Relaxed structures from a DFT study of interstitial N at the 1/2⟨111⟩ 71° mixed dislocation in Mo (Im-3m)

They can include metastable forms and reference structures, such as a clean host or a free molecule. Learned potentials proposed many of the starting structures, and made any amorphous part.

The defect in the dipole's cell (Mo609N), relaxed in PBEsol with the first 414 atoms held:
610
Lattice="37.2058 0 -0.4518 1.2365 31.0146 0.4354 0 0 8.1315" pbc="T T T"
Mo 36.503 13.11 -0.17
Mo 28.993 4.07 -0.117
Mo 36.82 4.25 -0.085
Mo 21.181 4.267 -0.144
Mo 25.13 6.333 -0.12
Mo 32.86 6.316 -0.112
Mo 17.371 6.608 -0.111
Mo 28.992 8.49 -0.117
Mo 36.648 8.634 -0.127
Mo 21.357 8.67 -0.1
Mo 32.789 10.741 -0.128
Mo 25.204 10.775 -0.101
Mo 21.506 13.174 -0.055
Mo 13.905 9.036 0.001
Mo 17.725 11.089 -0.047
Mo 14.124 13.567 0.037
Mo 17.855 15.637 0.018
Mo 10.41 11.468 0.111
Mo 10.399 15.875 0.106
Mo 6.924 9.01 0.228
Mo 6.688 13.537 0.182
Mo 2.95 15.581 0.2
Mo 3.434 6.584 0.337
Mo 3.089 11.046 0.273
Mo 3.693 2.279 0.429
Mo 7.634 4.643 0.438
Mo 38.205 30.953 0.424
Mo 7.77 0.3 0.521
Mo 15.705 0.194 0.643
Mo 11.747 2.535 0.604
Mo 19.779 2.158 0.719
Mo 15.888 4.507 0.737
Mo 11.963 6.821 0.708
Mo 35.569 2.031 0.842
Mo 31.592 4.093 0.797
Mo 23.794 4.17 0.767
Mo 27.705 6.286 0.785
Mo 35.445 6.386 0.794
Mo 19.969 6.503 0.786
Mo 31.546 8.502 0.784
Mo 23.896 8.584 0.795
Mo 16.336 8.886 0.841
Mo 27.727 10.72 0.792
Mo 35.31 10.815 0.764
Mo 20.198 10.967 0.831
Mo 23.987 13.062 0.827
Mo 16.582 13.432 0.902
Mo 20.321 15.509 0.894
Mo 5.072 28.987 0.946
Mo 9.275 9.206 1.041
Mo 12.848 11.391 0.952
Mo 9.16 13.642 1.036
Mo 12.898 15.846 0.98
Mo 16.654 17.957 0.961
Mo 9.136 18.08 1.014
Mo 5.331 20.204 1.024
Mo 12.914 20.298 0.997
Mo 16.745 22.435 0.993
Mo 9.094 22.517 1.004
Mo 5.196 24.632 0.994
Mo 12.935 24.733 1.003
Mo 16.847 26.849 1.021
Mo 9.049 26.926 0.991
Mo 12.955 29.146 1.013
Mo 5.542 11.198 1.137
Mo 5.418 15.718 1.07
Mo 6.079 6.699 1.244
Mo 1.978 8.735 1.219
Mo 1.771 13.242 1.159
Mo 2.253 4.361 1.279
Mo 2.436 0.066 1.365
Mo 6.379 2.417 1.367
Mo 10.411 0.344 1.469
Mo 10.405 4.759 1.465
Mo 18.37 0.067 1.57
Mo 22.428 2.039 1.639
Mo 14.434 2.425 1.569
Mo 37.691 15.438 1.589
Mo 26.396 4.1 1.68
Mo 34.199 4.157 1.712
Mo 18.549 4.379 1.656
Mo 30.28 6.28 1.691
Mo 22.553 6.41 1.687
Mo 14.726 6.717 1.691
Mo 26.442 8.519 1.693
Mo 34.1 8.553 1.686
Mo 18.83 8.77 1.719
Mo 30.258 10.707 1.687
Mo 22.694 10.862 1.719
Mo 26.483 12.975 1.71
Mo 34.012 13.005 1.66
Mo 15.277 11.234 1.798
Mo 19.039 13.299 1.776
Mo 22.786 15.382 1.77
Mo 19.135 17.845 1.843
Mo 11.562 9.219 1.891
Mo 11.65 13.653 1.893
Mo 7.902 15.827 1.942
Mo 15.384 15.757 1.855
Mo 11.649 18.09 1.903
Mo 15.437 20.244 1.889
Mo 7.852 20.278 1.916
Mo 19.283 22.349 1.888
Mo 3.993 22.384 1.915
Mo 11.648 22.529 1.905
Mo 7.78 24.703 1.9
Mo 15.511 24.686 1.909
Mo 3.821 26.769 1.873
Mo 19.46 26.752 1.932
Mo 11.648 26.949 1.905
Mo 7.714 29.086 1.871
Mo 15.577 29.082 1.937
Mo 7.973 11.368 1.982
Mo 4.231 13.387 2.03
Mo 4.138 17.908 1.959
Mo 0.83 6.478 2.149
Mo 4.482 8.855 2.097
Mo 0.609 10.919 2.105
Mo 1.02 2.149 2.216
Mo 4.919 4.491 2.198
Mo 8.834 6.815 2.218
Mo 5.109 0.192 2.293
Mo 9.07 2.532 2.331
Mo 13.05 0.301 2.416
Mo 17.114 2.289 2.507
Mo 13.177 4.653 2.495
Mo 36.503 13.11 2.54
Mo 28.993 4.07 2.593
Mo 36.82 4.25 2.625
Mo 21.181 4.267 2.567
Mo 25.13 6.333 2.59
Mo 32.86 6.316 2.599
Mo 17.371 6.608 2.6
Mo 28.992 8.49 2.594
Mo 36.648 8.634 2.584
Mo 21.357 8.67 2.61
Mo 32.789 10.741 2.583
Mo 25.204 10.775 2.61
Mo 13.905 9.036 2.712
Mo 17.725 11.089 2.663
Mo 21.506 13.174 2.656
Mo 14.124 13.567 2.748
Mo 17.855 15.637 2.729
Mo 10.41 11.467 2.822
Mo 10.399 15.875 2.816
Mo 6.629 18.014 2.839
Mo 14.158 18.044 2.789
Mo 17.947 20.157 2.78
Mo 10.383 20.311 2.812
Mo 6.541 22.465 2.813
Mo 14.199 22.5 2.805
Mo 18.088 24.609 2.811
Mo 10.36 24.739 2.807
Mo 6.441 26.862 2.786
Mo 14.244 26.919 2.819
Mo 10.339 29.147 2.796
Mo 6.924 9.01 2.939
Mo 6.688 13.537 2.893
Mo 2.95 15.581 2.911
Mo 18.212 28.98 2.86
Mo 3.434 6.584 3.047
Mo 3.089 11.046 2.983
Mo 3.693 2.279 3.139
Mo 7.634 4.643 3.148
Mo 38.205 30.953 3.135
Mo 7.77 0.3 3.232
Mo 11.747 2.535 3.315
Mo 15.705 0.194 3.353
Mo 19.779 2.158 3.43
Mo 15.888 4.507 3.448
Mo 11.963 6.821 3.419
Mo 31.592 4.093 3.508
Mo 23.794 4.17 3.477
Mo 27.705 6.286 3.495
Mo 35.445 6.386 3.505
Mo 19.969 6.503 3.497
Mo 31.546 8.502 3.495
Mo 23.896 8.584 3.505
Mo 27.727 10.72 3.502
Mo 35.31 10.815 3.475
Mo 20.198 10.967 3.542
Mo 23.987 13.062 3.537
Mo 35.569 2.031 3.553
Mo 16.336 8.886 3.552
Mo 16.582 13.432 3.612
Mo 20.321 15.509 3.605
Mo 12.848 11.391 3.662
Mo 9.16 13.642 3.746
Mo 12.898 15.846 3.691
Mo 16.654 17.957 3.672
Mo 9.136 18.08 3.725
Mo 5.331 20.204 3.735
Mo 12.914 20.298 3.707
Mo 16.745 22.435 3.704
Mo 9.094 22.517 3.714
Mo 5.196 24.632 3.704
Mo 12.935 24.733 3.714
Mo 16.847 26.849 3.732
Mo 9.049 26.926 3.701
Mo 5.072 28.987 3.657
Mo 12.955 29.146 3.724
Mo 9.274 9.205 3.752
Mo 5.542 11.198 3.848
Mo 5.418 15.718 3.78
Mo 1.978 8.735 3.929
Mo 1.771 13.242 3.869
Mo 2.253 4.361 3.99
Mo 6.079 6.699 3.954
Mo 2.436 0.066 4.075
Mo 6.379 2.417 4.078
Mo 10.411 0.344 4.179
Mo 10.405 4.759 4.176
Mo 18.37 0.067 4.28
Mo 22.428 2.039 4.349
Mo 14.434 2.425 4.279
Mo 37.691 15.438 4.299
Mo 26.396 4.1 4.39
Mo 34.199 4.157 4.423
Mo 18.549 4.379 4.367
Mo 30.28 6.28 4.402
Mo 22.553 6.41 4.398
Mo 14.726 6.717 4.402
Mo 26.442 8.519 4.404
Mo 34.1 8.553 4.396
Mo 18.83 8.77 4.429
Mo 30.258 10.707 4.397
Mo 22.694 10.862 4.429
Mo 26.483 12.975 4.42
Mo 34.012 13.005 4.37
Mo 15.277 11.234 4.509
Mo 19.039 13.299 4.487
Mo 22.786 15.382 4.48
Mo 11.562 9.219 4.602
Mo 11.65 13.653 4.603
Mo 15.384 15.757 4.565
Mo 19.135 17.845 4.553
Mo 11.649 18.09 4.613
Mo 15.437 20.244 4.6
Mo 7.852 20.278 4.627
Mo 19.283 22.349 4.599
Mo 3.993 22.384 4.626
Mo 11.648 22.529 4.616
Mo 7.78 24.703 4.61
Mo 15.511 24.686 4.619
Mo 3.821 26.769 4.584
Mo 19.46 26.752 4.642
Mo 11.648 26.949 4.616
Mo 7.714 29.086 4.581
Mo 15.577 29.082 4.647
Mo 7.973 11.368 4.693
Mo 4.231 13.387 4.741
Mo 7.902 15.827 4.653
Mo 4.138 17.908 4.669
Mo 4.482 8.855 4.808
Mo 0.609 10.919 4.816
Mo 1.02 2.149 4.926
Mo 4.919 4.491 4.909
Mo 0.83 6.478 4.86
Mo 8.834 6.815 4.928
Mo 5.109 0.192 5.004
Mo 9.07 2.532 5.041
Mo 13.05 0.301 5.126
Mo 17.114 2.289 5.218
Mo 13.177 4.653 5.205
Mo 28.993 4.07 5.304
Mo 36.82 4.25 5.336
Mo 21.181 4.267 5.277
Mo 25.13 6.333 5.301
Mo 32.86 6.316 5.309
Mo 17.371 6.608 5.31
Mo 28.992 8.49 5.304
Mo 36.648 8.634 5.294
Mo 21.357 8.67 5.321
Mo 32.788 10.741 5.293
Mo 25.204 10.775 5.32
Mo 36.503 13.11 5.251
Mo 13.905 9.036 5.422
Mo 17.725 11.089 5.374
Mo 21.506 13.174 5.366
Mo 17.855 15.637 5.439
Mo 10.41 11.467 5.532
Mo 14.124 13.567 5.459
Mo 10.399 15.875 5.527
Mo 14.158 18.044 5.5
Mo 17.947 20.157 5.49
Mo 10.383 20.311 5.522
Mo 6.541 22.465 5.524
Mo 14.199 22.5 5.516
Mo 18.088 24.609 5.522
Mo 10.36 24.739 5.518
Mo 6.441 26.862 5.497
Mo 14.244 26.919 5.529
Mo 10.339 29.147 5.507
Mo 6.924 9.01 5.649
Mo 6.688 13.537 5.603
Mo 2.95 15.581 5.621
Mo 6.629 18.014 5.55
Mo 18.212 28.98 5.57
Mo 3.089 11.046 5.694
Mo 3.693 2.279 5.85
Mo 3.434 6.584 5.758
Mo 38.205 30.953 5.845
Mo 7.77 0.3 5.942
Mo 7.634 4.642 5.859
Mo 11.747 2.535 6.025
Mo 15.705 0.194 6.064
Mo 19.779 2.158 6.14
Mo 11.963 6.821 6.129
Mo 31.592 4.093 6.218
Mo 23.794 4.17 6.188
Mo 15.888 4.507 6.158
Mo 27.705 6.286 6.206
Mo 35.445 6.386 6.215
Mo 19.969 6.503 6.207
Mo 31.546 8.502 6.205
Mo 23.896 8.584 6.216
Mo 27.727 10.72 6.213
Mo 35.31 10.815 6.185
Mo 23.987 13.062 6.248
Mo 35.569 2.031 6.263
Mo 16.336 8.886 6.262
Mo 20.198 10.967 6.252
Mo 16.582 13.432 6.323
Mo 20.321 15.509 6.315
Mo 12.848 11.39 6.373
Mo 12.898 15.846 6.401
Mo 16.654 17.957 6.382
Mo 9.136 18.08 6.435
Mo 5.331 20.204 6.445
Mo 12.914 20.298 6.418
Mo 16.745 22.435 6.415
Mo 9.094 22.517 6.425
Mo 5.196 24.632 6.415
Mo 12.935 24.733 6.424
Mo 16.847 26.849 6.442
Mo 9.049 26.926 6.412
Mo 5.072 28.987 6.367
Mo 12.955 29.146 6.434
Mo 9.274 9.206 6.463
Mo 9.16 13.642 6.457
Mo 5.418 15.718 6.491
Mo 1.978 8.735 6.64
Mo 5.542 11.198 6.558
Mo 1.771 13.242 6.58
Mo 2.253 4.361 6.7
Mo 6.079 6.699 6.665
Mo 2.436 0.066 6.786
Mo 6.379 2.417 6.789
Mo 10.411 0.344 6.89
Mo 10.405 4.758 6.887
Mo 18.37 0.067 6.991
Mo 14.434 2.425 6.99
Mo 37.691 15.438 7.009
Mo 22.428 2.039 7.06
Mo 26.396 4.1 7.101
Mo 34.199 4.157 7.134
Mo 18.549 4.379 7.078
Mo 30.28 6.28 7.113
Mo 22.553 6.41 7.109
Mo 14.726 6.717 7.113
Mo 26.442 8.519 7.115
Mo 34.1 8.553 7.107
Mo 18.83 8.77 7.14
Mo 30.258 10.707 7.108
Mo 22.694 10.862 7.14
Mo 26.483 12.975 7.131
Mo 34.012 13.005 7.081
Mo 15.277 11.234 7.22
Mo 19.039 13.299 7.198
Mo 22.786 15.382 7.191
Mo 11.562 9.219 7.313
Mo 11.65 13.653 7.314
Mo 15.384 15.757 7.276
Mo 19.135 17.845 7.264
Mo 11.649 18.09 7.324
Mo 15.437 20.244 7.311
Mo 7.852 20.278 7.338
Mo 19.283 22.349 7.31
Mo 3.993 22.384 7.337
Mo 11.648 22.529 7.327
Mo 7.78 24.703 7.321
Mo 15.511 24.686 7.33
Mo 3.821 26.769 7.295
Mo 11.648 26.949 7.327
Mo 7.714 29.086 7.292
Mo 7.973 11.368 7.404
Mo 7.902 15.827 7.364
Mo 4.138 17.908 7.38
Mo 19.46 26.752 7.353
Mo 15.577 29.082 7.358
Mo 4.482 8.855 7.519
Mo 0.609 10.919 7.527
Mo 4.231 13.387 7.452
Mo 1.02 2.149 7.637
Mo 4.919 4.491 7.62
Mo 0.83 6.478 7.571
Mo 8.834 6.815 7.639
Mo 5.109 0.192 7.715
Mo 13.05 0.301 7.837
Mo 9.07 2.532 7.752
Mo 17.114 2.289 7.929
Mo 13.177 4.653 7.916
Mo 14.158 18.044 8.211
Mo 17.947 20.157 8.201
Mo 10.383 20.311 8.233
Mo 6.541 22.465 8.235
Mo 14.199 22.5 8.227
Mo 18.088 24.609 8.233
Mo 10.36 24.739 8.229
Mo 6.441 26.862 8.208
Mo 14.244 26.919 8.24
Mo 10.339 29.147 8.218
Mo 6.629 18.014 8.261
Mo 18.212 28.98 8.281
Mo 32.738 15.195 -0.156
Mo 25.066 1.935 -0.147
Mo 32.924 1.932 -0.082
Mo 28.992 12.929 -0.114
Mo 25.257 15.261 -0.066
Mo 21.601 17.718 0.013
Mo 25.357 19.783 -0.006
N 30.019 23.86 -0.001
Mo 21.802 22.247 0.076
Mo 25.873 24.303 0.108
Mo 22.085 26.643 0.137
Mo 26.2 28.6 0.226
Mo 22.27 30.954 0.22
Mo 30.232 26.12 0.318
Mo 30.231 30.662 0.321
Mo 34.266 28.604 0.421
Mo 34.629 24.323 0.532
Mo 35.101 19.822 0.641
Mo 35.221 15.302 0.717
Mo 31.48 17.383 0.748
Mo 31.369 21.842 0.724
Mo 27.686 1.869 0.777
Mo 31.505 12.939 0.773
Mo 27.743 15.172 0.807
Mo 27.787 19.625 0.837
Mo 24.059 17.583 0.887
Mo 20.44 20.05 0.959
Mo 24.29 22.129 0.956
Mo 1.465 22.28 1.017
Mo 20.665 24.515 1.007
Mo 1.193 26.662 0.958
Mo 1.665 17.774 1.08
Mo 24.737 26.515 1.066
Mo 20.858 28.863 1.071
Mo 24.937 30.827 1.148
Mo 28.396 24.173 1.215
Mo 28.904 28.466 1.19
Mo 33.037 26.376 1.339
Mo 32.866 30.712 1.265
Mo 37.228 24.437 1.449
Mo 36.956 28.746 1.357
Mo 37.555 19.97 1.511
Mo 33.734 22.009 1.533
Mo 33.951 17.486 1.602
Mo 30.301 1.87 1.702
Mo 30.242 15.146 1.681
Mo 30.225 19.56 1.665
Mo 26.516 17.449 1.752
Mo 22.91 19.926 1.84
Mo 26.714 21.964 1.797
Mo 23.249 24.411 1.911
Mo 27.423 26.398 2.043
Mo 23.521 28.735 1.998
Mo 27.594 30.713 2.088
Mo 31.56 28.455 2.155
Mo 35.533 30.829 2.204
Mo 31.967 24.183 2.342
Mo 35.744 26.537 2.298
Mo 36.171 22.164 2.391
Mo 36.41 17.631 2.466
Mo 32.664 19.664 2.501
Mo 25.067 1.935 2.563
Mo 32.924 1.931 2.627
Mo 28.992 12.929 2.596
Mo 32.737 15.194 2.554
Mo 25.257 15.259 2.644
Mo 28.992 17.365 2.603
Mo 29.058 21.766 2.622
Mo 21.601 17.717 2.723
Mo 25.354 19.777 2.708
Mo 2.42 28.872 2.735
Mo 2.829 20.097 2.844
Mo 21.802 22.247 2.786
Mo 2.613 24.541 2.797
Mo 22.084 26.643 2.85
Mo 25.837 24.297 2.855
Mo 26.2 28.601 2.942
Mo 22.27 30.954 2.931
Mo 30.232 26.224 3.028
Mo 30.231 30.665 3.029
Mo 34.269 28.607 3.126
Mo 34.591 24.323 3.244
Mo 35.221 15.302 3.427
Mo 35.099 19.821 3.353
Mo 31.363 21.826 3.431
Mo 27.687 1.87 3.487
Mo 31.505 12.939 3.484
Mo 27.743 15.171 3.518
Mo 31.481 17.381 3.458
Mo 27.788 19.621 3.549
Mo 24.06 17.585 3.598
Mo 20.439 20.049 3.669
Mo 24.289 22.127 3.67
Mo 1.466 22.28 3.728
Mo 20.665 24.516 3.717
Mo 1.193 26.663 3.669
Mo 1.664 17.775 3.791
Mo 28.654 24.191 3.815
Mo 24.735 26.52 3.779
Mo 20.859 28.863 3.781
Mo 28.898 28.474 3.904
Mo 24.937 30.827 3.86
Mo 32.867 30.712 3.974
Mo 33.043 26.397 4.063
Mo 36.955 28.747 4.068
Mo 37.555 19.97 4.22
Mo 33.726 22.012 4.245
Mo 37.231 24.437 4.153
Mo 33.951 17.485 4.311
Mo 30.3 1.869 4.413
Mo 30.241 15.147 4.392
Mo 30.228 19.544 4.381
Mo 26.518 17.45 4.463
Mo 26.718 21.974 4.508
Mo 22.909 19.925 4.551
Mo 23.247 24.412 4.628
Mo 27.454 26.359 4.738
Mo 23.522 28.736 4.71
Mo 27.596 30.711 4.799
Mo 31.576 28.482 4.869
Mo 35.533 30.83 4.915
Mo 31.861 24.204 4.989
Mo 35.743 26.537 5.005
Mo 36.172 22.163 5.099
Mo 36.409 17.631 5.176
Mo 32.667 19.656 5.218
Mo 25.066 1.936 5.274
Mo 32.923 1.932 5.338
Mo 28.992 12.928 5.306
Mo 32.738 15.194 5.264
Mo 28.991 17.366 5.316
Mo 29.069 21.798 5.311
Mo 25.257 15.261 5.355
Mo 21.602 17.719 5.434
Mo 25.358 19.779 5.416
Mo 2.419 28.873 5.445
Mo 21.802 22.245 5.496
Mo 25.907 24.301 5.531
Mo 2.61 24.541 5.509
Mo 2.829 20.097 5.555
Mo 22.086 26.644 5.559
Mo 22.271 30.953 5.641
Mo 30.273 26.276 5.719
Mo 26.205 28.596 5.652
Mo 30.231 30.668 5.744
Mo 34.273 28.613 5.841
Mo 34.621 24.322 5.941
Mo 35.221 15.301 6.138
Mo 35.102 19.818 6.064
Mo 31.381 21.784 6.126
Mo 27.686 1.87 6.197
Mo 31.505 12.939 6.194
Mo 27.743 15.171 6.229
Mo 31.481 17.379 6.172
Mo 24.059 17.584 6.31
Mo 27.79 19.636 6.267
Mo 20.439 20.049 6.381
Mo 24.29 22.13 6.377
Mo 1.465 22.28 6.438
Mo 20.666 24.515 6.43
Mo 1.193 26.663 6.38
Mo 1.665 17.774 6.501
Mo 28.718 24.208 6.544
Mo 24.74 26.515 6.48
Mo 20.858 28.863 6.493
Mo 28.904 28.462 6.62
Mo 24.935 30.827 6.569
Mo 32.871 30.716 6.687
Mo 33.039 26.399 6.762
Mo 36.955 28.746 6.778
Mo 37.556 19.969 6.931
Mo 37.231 24.437 6.865
Mo 33.952 17.484 7.022
Mo 33.736 22.009 6.957
Mo 30.3 1.868 7.124
Mo 30.241 15.146 7.102
Mo 30.224 19.561 7.095
Mo 26.517 17.45 7.172
Mo 26.714 21.981 7.215
Mo 22.911 19.926 7.261
Mo 23.255 24.411 7.33
Mo 27.438 26.373 7.446
Mo 23.522 28.734 7.419
Mo 27.597 30.71 7.51
Mo 31.564 28.472 7.587
Mo 35.532 30.83 7.627
Mo 32.014 24.165 7.671
Mo 35.745 26.536 7.715
Mo 36.175 22.162 7.811
Mo 36.409 17.631 7.888
Mo 32.664 19.664 7.933
Mo 28.99 17.368 8.025
Mo 29.074 21.845 8.024
Mo 2.613 24.54 8.219
Mo 2.42 28.873 8.156
Mo 2.829 20.097 8.265
